Relaxed surfaces of SeAs2Te2 (R-3m)

Miller indices refer to the conventional cell with roughly a = 3.9 Å, c = 27.6 Å. A slab's termination, or an adsorbate's site, needn't be the most stable one. Unless it was free, the lattice is the bulk crystal's, which may come from another functional.

A (0001) slab (4 As, 2 Se and 4 Te atoms), relaxed in r2SCAN+rVV10:
10
Lattice="3.954 0 0 -1.977 3.4243 0 0 0 30.6779" pbc="T T F"
Te 0 0 7.116
As 1.977 1.141 8.728
Se 0 2.283 10.398
As 0 0 12.061
Te 1.977 1.141 13.684
Te 0 2.283 16.994
As 0 0 18.617
Se 1.977 1.141 20.28
As 0 2.283 21.95
Te 0 0 23.562
